Relaxed structures from a DFT study of interstitial K at the 90° Shockley partial in Si (Fd-3m)

They can include metastable forms and reference structures, such as a clean host or a free molecule. Learned potentials proposed many of the starting structures, and made any amorphous part.

The defect in the dipole's cell (KSi576, charge +1), relaxed in r2SCAN:
577
Lattice="18.8602 -18.9094 0.0129 21.0645 18.9094 -0.0214 0 0 15.3992" pbc="T T T"
Si 19.665 -16.149 0.009
Si 21.848 -15.345 0.015
Si 15.083 -12.99 0.007
Si 21.748 -12.989 0.011
Si 17.304 -12.198 0.012
Si 23.931 -12.159 0.011
Si 10.548 -9.855 0.009
Si 17.265 -9.834 0.009
Si 23.902 -9.818 0.007
Si 19.49 -9.051 0.009
Si 19.514 -6.692 0.009
Si 26.126 -6.697 0.001
Si 8.261 -5.884 0.008
Si 15.068 -5.895 0.003
Si 21.74 -5.904 0.006
Si 28.341 -5.932 0.025
Si 28.386 -3.585 0.031
Si 15.163 -3.529 0.002
Si 21.836 -3.546 0.006
Si 3.69 -2.759 0.018
Si 17.434 -2.756 0.003
Si 17.726 -0.406 0.011
Si 1.108 0.398 0.023
Si 20.249 2.748 0.004
Si 7.346 2.79 0.001
Si 13.743 2.896 0.017
Si 22.497 3.544 0.001
Si 15.951 3.607 0.007
Si 36.248 3.556 -0.004
Si 16.015 5.942 0.011
Si 22.612 5.902 0.002
Si 29.347 5.869 -0.001
Si 18.225 6.711 0.004
Si 24.856 6.678 0.003
Si 24.892 9.045 0.001
Si 11.645 9.064 -0.007
Si 18.25 9.056 0.007
Si 13.849 9.829 0.03
Si 20.458 9.846 -0.002
Si 27.127 9.829 0.011
Si 20.429 12.2 -0.004
Si 27.105 12.204 0
Si 16.024 12.935 -0.008
Si 22.636 12.992 -0.005
Si 22.548 15.351 -0.008
Si 18.111 16.13 -0.005
Si 3.368 -0.399 0.077
Si 7.636 0.428 0.07
Si 13.827 12.162 0.065
Si 30.602 -2.841 0.172
Si 13.346 0.614 0.263
Si 31.14 -0.594 0.702
Si 11.135 0.618 1.255
Si 33.429 -0.623 1.673
Si 11.719 -3.425 1.804
Si 10.58 2.869 1.76
Si 16.367 -16.142 1.922
Si 18.56 -15.339 1.935
Si 18.436 -12.983 1.934
Si 25.03 -12.958 1.922
Si 13.915 -12.241 1.93
Si 20.642 -12.195 1.934
Si 13.899 -9.851 1.926
Si 20.599 -9.841 1.931
Si 27.189 -9.818 1.907
Si 16.139 -9.056 1.936
Si 29.407 -9.094 1.928
Si 9.43 -9.042 1.939
Si 22.806 -9.046 1.933
Si 29.4 -6.774 1.936
Si 16.165 -6.682 1.939
Si 22.822 -6.699 1.931
Si 9.436 -6.637 1.928
Si 18.411 -5.906 1.936
Si 25.036 -5.925 1.925
Si 11.687 -5.824 1.867
Si 25.104 -3.578 1.925
Si 4.84 -3.536 1.948
Si 18.509 -3.543 1.939
Si 33.759 -2.919 1.938
Si 20.758 -2.753 1.929
Si 14.054 -2.701 1.907
Si 27.461 -0.482 1.852
Si 21.023 -0.401 1.91
Si 23.289 0.39 1.858
Si 37.755 0.407 1.902
Si 23.603 2.738 1.915
Si 30.242 2.717 1.925
Si 4.086 2.76 1.932
Si 16.962 2.756 1.937
Si 32.757 3.445 1.874
Si 19.187 3.547 1.933
Si 25.896 3.491 1.91
Si 6.236 3.609 1.904
Si 12.713 3.732 1.922
Si 32.73 5.841 1.907
Si 19.295 5.902 1.929
Si 25.981 5.867 1.918
Si 12.736 6.04 1.932
Si 14.95 6.742 1.936
Si 21.518 6.697 1.927
Si 8.347 6.769 1.862
Si 28.265 9.031 1.936
Si 14.955 9.07 1.949
Si 21.556 9.056 1.927
Si 17.155 9.847 1.932
Si 23.781 9.845 1.925
Si 17.123 12.19 1.931
Si 23.759 12.209 1.924
Si 19.318 12.979 1.922
Si 25.982 13.008 1.926
Si 19.231 15.326 1.91
Si 21.412 16.14 1.915
Si 21.117 18.501 1.918
Si 31.592 -6.006 2.03
Si 27.319 -2.831 1.953
Si 7.062 -2.707 1.955
Si 14.524 -0.373 2.009
Si 4.491 0.414 2
Si 16.74 0.402 1.96
Si 28.243 6.631 1.956
Si 31.571 -3.679 2.103
Si 6.802 -0.34 2.107
Si 29.6 0.316 2.23
Si 11.233 -0.342 3.461
Si 34.478 0.315 3.719
K 31.843 1.169 3.652
Si 9.472 3.686 3.695
Si 26.089 -9.074 3.84
Si 12.778 -9.031 3.844
Si 12.791 -6.632 3.823
Si 24.057 -2.765 3.85
Si 10.659 -2.649 3.752
Si 36.715 -0.451 3.809
Si 24.248 -0.409 3.824
Si 1.121 0.404 3.849
Si 26.458 0.364 3.779
Si 13.684 2.784 3.827
Si 34.144 2.77 3.794
Si 22.513 3.54 3.843
Si 36.329 3.584 3.831
Si 22.624 5.903 3.846
Si 9.453 6.01 3.764
Si 24.871 6.683 3.841
Si 24.91 9.059 3.844
Si 27.148 12.252 3.845
Si 22.626 12.983 3.847
Si 22.529 15.339 3.843
Si 18.143 16.108 3.846
Si 19.664 -16.146 3.868
Si 21.847 -15.341 3.87
Si 15.094 -12.973 3.854
Si 21.741 -12.991 3.861
Si 17.316 -12.193 3.858
Si 23.932 -12.195 3.857
Si 10.548 -9.869 3.86
Si 23.89 -9.853 3.855
Si 17.273 -9.834 3.857
Si 19.496 -9.054 3.857
Si 19.518 -6.697 3.856
Si 26.083 -6.748 3.851
Si 28.299 -6.05 3.857
Si 15.052 -5.87 3.862
Si 21.74 -5.906 3.856
Si 8.324 -5.805 3.862
Si 28.307 -3.745 3.87
Si 21.833 -3.552 3.852
Si 34.836 -3.613 3.89
Si 15.122 -3.493 3.869
Si 8.313 -3.39 3.853
Si 3.664 -2.768 3.865
Si 17.414 -2.743 3.866
Si 3.35 -0.407 3.871
Si 17.712 -0.393 3.921
Si 13.428 0.426 3.9
Si 19.982 0.397 3.872
Si 20.263 2.748 3.854
Si 26.962 2.69 3.873
Si 7.301 2.894 3.856
Si 15.899 3.556 3.857
Si 29.354 5.823 3.913
Si 15.992 5.908 3.86
Si 31.608 6.635 3.851
Si 18.207 6.689 3.853
Si 11.645 6.776 3.853
Si 18.239 9.039 3.852
Si 11.64 9.096 3.861
Si 13.858 9.821 3.881
Si 20.447 9.836 3.852
Si 27.149 9.86 3.852
Si 13.844 12.144 3.917
Si 20.42 12.191 3.85
Si 16.027 12.953 3.868
Si 30.438 -2.871 4.035
Si 29.297 3.422 3.982
Si 7.71 0.604 4.123
Si 29.757 -0.656 4.566
Si 9.911 0.609 5.124
Si 27.592 -0.643 5.547
Si 10.448 2.853 5.627
Si 11.709 -3.435 5.737
Si 33.44 -0.444 5.744
Si 37.754 0.401 5.743
Si 8.361 6.75 5.715
Si 16.339 -16.151 5.803
Si 18.54 -15.351 5.798
Si 18.425 -12.993 5.79
Si 25.028 -12.943 5.796
Si 13.949 -12.205 5.782
Si 20.632 -12.206 5.788
Si 20.589 -9.852 5.786
Si 13.917 -9.829 5.768
Si 27.196 -9.827 5.761
Si 22.795 -9.064 5.78
Si 29.401 -9.064 5.796
Si 9.429 -9.048 5.786
Si 16.153 -9.047 5.78
Si 16.178 -6.68 5.777
Si 22.806 -6.721 5.782
Si 29.395 -6.742 5.805
Si 9.434 -6.647 5.783
Si 25.014 -5.958 5.778
Si 31.599 -5.995 5.847
Si 18.421 -5.906 5.781
Si 11.681 -5.833 5.761
Si 4.825 -3.553 5.781
Si 25.059 -3.626 5.782
Si 18.523 -3.548 5.779
Si 27.265 -2.929 5.779
Si 20.771 -2.753 5.78
Si 33.714 -2.804 5.791
Si 7.032 -2.71 5.77
Si 14.014 -2.695 5.817
Si 21.043 -0.403 5.793
Si 4.328 0.408 5.824
Si 16.58 0.408 5.845
Si 23.277 0.403 5.778
Si 4.09 2.772 5.783
Si 16.949 2.75 5.784
Si 23.584 2.751 5.779
Si 19.183 3.54 5.776
Si 25.857 3.526 5.778
Si 32.897 3.502 5.776
Si 6.244 3.631 5.801
Si 12.659 3.586 5.754
Si 12.704 5.931 5.763
Si 19.292 5.899 5.777
Si 25.968 5.892 5.776
Si 32.791 5.878 5.766
Si 14.915 6.698 5.785
Si 21.52 6.688 5.772
Si 28.224 6.666 5.806
Si 14.937 9.038 5.802
Si 21.556 9.047 5.774
Si 28.257 9.051 5.784
Si 17.146 9.815 5.779
Si 23.781 9.832 5.771
Si 17.126 12.156 5.778
Si 23.754 12.197 5.769
Si 19.315 12.976 5.778
Si 25.975 12.992 5.769
Si 19.237 15.33 5.781
Si 21.42 16.142 5.773
Si 21.145 18.508 5.76
Si 31.576 -3.669 5.903
Si 6.535 -0.375 5.883
Si 14.259 -0.333 5.946
Si 30.627 2.683 5.945
Si 31.16 0.305 6.272
Si 9.817 -0.373 7.307
Si 10.409 -2.682 7.595
Si 24.423 -0.414 7.646
Si 26.739 0.333 7.561
Si 34.525 0.368 7.63
Si 9.469 3.678 7.587
Si 9.445 6 7.641
Si 19.662 -16.149 7.725
Si 21.846 -15.345 7.722
Si 15.08 -12.995 7.713
Si 21.747 -12.989 7.714
Si 17.301 -12.2 7.715
Si 23.93 -12.16 7.713
Si 10.551 -9.866 7.71
Si 17.264 -9.836 7.711
Si 23.9 -9.82 7.709
Si 12.787 -9.053 7.695
Si 19.489 -9.052 7.711
Si 26.107 -9.04 7.687
Si 12.813 -6.667 7.672
Si 19.514 -6.692 7.711
Si 26.122 -6.702 7.702
Si 8.261 -5.884 7.707
Si 15.068 -5.896 7.704
Si 21.741 -5.904 7.709
Si 28.336 -5.938 7.727
Si 28.374 -3.595 7.739
Si 34.815 -3.64 7.694
Si 8.188 -3.511 7.697
Si 15.163 -3.53 7.703
Si 21.839 -3.546 7.71
Si 3.689 -2.758 7.722
Si 17.434 -2.756 7.704
Si 24.072 -2.758 7.705
Si 17.726 -0.406 7.713
Si 36.737 -0.418 7.673
Si 1.11 0.399 7.744
Si 19.962 0.399 7.696
Si 20.25 2.748 7.705
Si 27.006 2.692 7.664
Si 34.033 2.703 7.716
Si 7.346 2.791 7.701
Si 13.742 2.896 7.715
Si 22.499 3.544 7.704
Si 15.949 3.608 7.705
Si 36.242 3.551 7.707
Si 29.359 5.842 7.72
Si 16.014 5.943 7.709
Si 22.613 5.902 7.702
Si 31.613 6.64 7.693
Si 11.648 6.742 7.683
Si 18.224 6.712 7.702
Si 24.858 6.677 7.703
Si 24.892 9.044 7.701
Si 11.644 9.064 7.692
Si 18.249 9.057 7.707
Si 13.849 9.829 7.727
Si 20.457 9.846 7.7
Si 27.127 9.828 7.711
Si 20.429 12.199 7.702
Si 27.105 12.204 7.699
Si 16.023 12.936 7.694
Si 22.636 12.992 7.696
Si 22.548 15.35 7.698
Si 18.112 16.127 7.694
Si 3.369 -0.399 7.787
Si 7.636 0.428 7.771
Si 29.31 3.448 7.769
Si 13.826 12.162 7.762
Si 30.593 -2.876 7.875
Si 13.345 0.614 7.961
Si 31.135 -0.65 8.437
Si 11.134 0.618 8.954
Si 33.355 -0.616 9.389
Si 11.718 -3.425 9.504
Si 10.581 2.869 9.459
Si 16.337 -16.148 9.644
Si 18.537 -15.344 9.645
Si 18.43 -12.988 9.637
Si 25.03 -12.959 9.623
Si 13.901 -12.255 9.635
Si 20.637 -12.197 9.636
Si 13.894 -9.863 9.627
Si 20.599 -9.841 9.632
Si 27.189 -9.819 9.608
Si 16.134 -9.063 9.637
Si 29.406 -9.097 9.629
Si 9.431 -9.043 9.637
Si 22.807 -9.043 9.634
Si 29.4 -6.778 9.637
Si 16.163 -6.687 9.64
Si 22.831 -6.693 9.632
Si 9.436 -6.638 9.626
Si 18.409 -5.908 9.637
Si 25.046 -5.912 9.627
Si 11.686 -5.824 9.566
Si 25.131 -3.561 9.63
Si 4.84 -3.535 9.649
Si 18.509 -3.544 9.64
Si 33.752 -2.908 9.639
Si 20.758 -2.753 9.631
Si 14.053 -2.701 9.606
Si 21.027 -0.401 9.614
Si 27.599 -0.435 9.592
Si 23.296 0.39 9.566
Si 37.719 0.4 9.623
Si 23.607 2.738 9.616
Si 4.089 2.76 9.636
Si 16.959 2.757 9.635
Si 32.736 3.387 9.624
Si 19.183 3.548 9.63
Si 25.901 3.492 9.614
Si 6.237 3.609 9.605
Si 12.713 3.732 9.62
Si 32.724 5.801 9.615
Si 19.293 5.903 9.628
Si 25.983 5.868 9.617
Si 12.736 6.039 9.631
Si 14.949 6.743 9.635
Si 21.517 6.698 9.625
Si 8.347 6.768 9.563
Si 28.266 9.033 9.634
Si 14.954 9.07 9.648
Si 21.555 9.056 9.627
Si 17.154 9.847 9.631
Si 23.78 9.846 9.623
Si 17.12 12.19 9.633
Si 23.759 12.21 9.624
Si 19.313 12.986 9.626
Si 25.981 13.01 9.624
Si 19.218 15.336 9.621
Si 21.404 16.141 9.618
Si 21.092 18.499 9.629
Si 31.594 -6.019 9.73
Si 27.348 -2.791 9.664
Si 7.063 -2.706 9.655
Si 14.522 -0.373 9.707
Si 4.495 0.414 9.705
Si 16.736 0.403 9.658
Si 30.385 2.644 9.733
Si 28.245 6.634 9.658
Si 31.577 -3.698 9.808
Si 6.804 -0.34 9.808
Si 29.791 0.343 10.051
Si 11.233 -0.341 11.159
Si 34.26 0.336 11.396
Si 9.475 3.685 11.395
Si 26.091 -9.07 11.54
Si 12.777 -9.032 11.543
Si 12.791 -6.632 11.521
Si 24.065 -2.762 11.549
Si 10.66 -2.648 11.451
Si 24.277 -0.408 11.522
Si 36.575 -0.42 11.494
Si 1.115 0.404 11.547
Si 26.495 0.368 11.476
Si 33.992 2.703 11.52
Si 13.683 2.784 11.527
Si 22.505 3.543 11.536
Si 36.218 3.532 11.534
Si 22.622 5.905 11.543
Si 9.454 6.009 11.464
Si 31.607 6.636 11.546
Si 24.868 6.687 11.537
Si 24.908 9.062 11.542
Si 27.146 9.868 11.546
Si 27.147 12.257 11.543
Si 22.624 12.983 11.546
Si 22.526 15.34 11.542
Si 18.114 16.143 11.544
Si 19.66 -16.147 11.567
Si 21.844 -15.341 11.569
Si 15.071 -13.011 11.554
Si 21.741 -12.991 11.561
Si 17.294 -12.213 11.559
Si 23.932 -12.193 11.556
Si 10.548 -9.869 11.557
Si 23.892 -9.851 11.555
Si 17.264 -9.849 11.556
Si 19.489 -9.061 11.556
Si 19.517 -6.701 11.555
Si 26.091 -6.743 11.551
Si 28.307 -6.042 11.557
Si 15.051 -5.87 11.561
Si 21.741 -5.907 11.555
Si 8.324 -5.803 11.56
Si 28.327 -3.735 11.569
Si 21.839 -3.552 11.551
Si 34.823 -3.615 11.59
Si 15.121 -3.493 11.568
Si 8.315 -3.389 11.552
Si 3.661 -2.768 11.564
Si 17.411 -2.743 11.564
Si 3.346 -0.407 11.57
Si 17.707 -0.393 11.619
Si 13.427 0.427 11.599
Si 19.973 0.398 11.567
Si 20.257 2.749 11.55
Si 26.974 2.696 11.571
Si 7.304 2.893 11.556
Si 15.898 3.557 11.556
Si 29.354 5.825 11.609
Si 15.991 5.909 11.559
Si 18.206 6.689 11.552
Si 11.645 6.774 11.553
Si 18.238 9.038 11.552
Si 11.64 9.094 11.561
Si 13.858 9.816 11.583
Si 20.446 9.838 11.552
Si 13.843 12.138 11.62
Si 20.417 12.193 11.55
Si 16.022 12.953 11.568
Si 30.459 -2.868 11.738
Si 29.315 3.425 11.67
Si 7.714 0.604 11.823
Si 29.897 -0.618 12.258
Si 9.914 0.609 12.824
Si 27.672 -0.621 13.222
Si 10.449 2.853 13.328
Si 11.709 -3.434 13.436
Si 33.411 -0.433 13.424
Si 37.714 0.395 13.408
Si 8.361 6.75 13.414
Si 21.118 18.508 13.444
Si 16.316 -16.156 13.48
Si 18.523 -15.355 13.488
Si 18.421 -12.997 13.486
Si 25.029 -12.943 13.495
Si 13.945 -12.204 13.477
Si 20.629 -12.207 13.486
Si 20.589 -9.852 13.484
Si 13.917 -9.829 13.466
Si 27.197 -9.827 13.46
Si 22.797 -9.061 13.479
Si 29.402 -9.065 13.496
Si 9.428 -9.043 13.481
Si 16.152 -9.047 13.478
Si 16.177 -6.681 13.475
Si 22.812 -6.715 13.481
Si 29.398 -6.743 13.505
Si 9.434 -6.643 13.481
Si 18.42 -5.906 13.478
Si 25.023 -5.946 13.476
Si 11.681 -5.831 13.46
Si 4.825 -3.553 13.479
Si 25.079 -3.612 13.478
Si 18.521 -3.548 13.476
Si 27.289 -2.902 13.471
Si 20.768 -2.753 13.475
Si 33.705 -2.795 13.491
Si 7.033 -2.71 13.468
Si 14.013 -2.694 13.516
Si 21.037 -0.403 13.483
Si 4.332 0.408 13.518
Si 16.578 0.409 13.543
Si 23.267 0.405 13.457
Si 4.093 2.772 13.479
Si 16.948 2.751 13.483
Si 23.574 2.753 13.469
Si 19.181 3.541 13.474
Si 25.841 3.532 13.459
Si 32.86 3.514 13.469
Si 6.247 3.632 13.498
Si 12.66 3.586 13.454
Si 12.705 5.931 13.463
Si 19.292 5.899 13.476
Si 25.962 5.898 13.471
Si 32.788 5.886 13.464
Si 14.916 6.697 13.486
Si 21.519 6.688 13.471
Si 28.215 6.685 13.489
Si 14.938 9.037 13.504
Si 21.556 9.047 13.472
Si 28.253 9.064 13.476
Si 17.146 9.814 13.478
Si 23.78 9.833 13.47
Si 17.125 12.155 13.476
Si 23.754 12.197 13.467
Si 19.309 12.985 13.474
Si 25.975 12.993 13.468
Si 19.223 15.343 13.47
Si 21.411 16.144 13.469
Si 31.601 -5.998 13.551
Si 31.578 -3.675 13.609
Si 6.537 -0.375 13.58
Si 14.258 -0.333 13.645
Si 30.635 2.681 13.571
Si 31.227 0.375 13.899
Si 9.818 -0.373 15.008
Si 26.709 0.334 15.205
Si 10.41 -2.682 15.295
Si 24.402 -0.412 15.323
Si 34.537 0.379 15.292
Si 26.974 2.695 15.344
Si 9.469 3.677 15.287
Si 9.445 6 15.341
Si 12.786 -9.049 15.392
Si 26.11 -9.037 15.385
Si 12.813 -6.665 15.371
Si 34.815 -3.64 15.386
Si 8.188 -3.511 15.397
Si 24.067 -2.758 15.395
Si 36.744 -0.414 15.365
Si 19.961 0.399 15.39
Si 34.037 2.717 15.386
Si 29.26 3.485 15.352
Si 11.648 6.742 15.383
Si 31.606 6.656 15.38
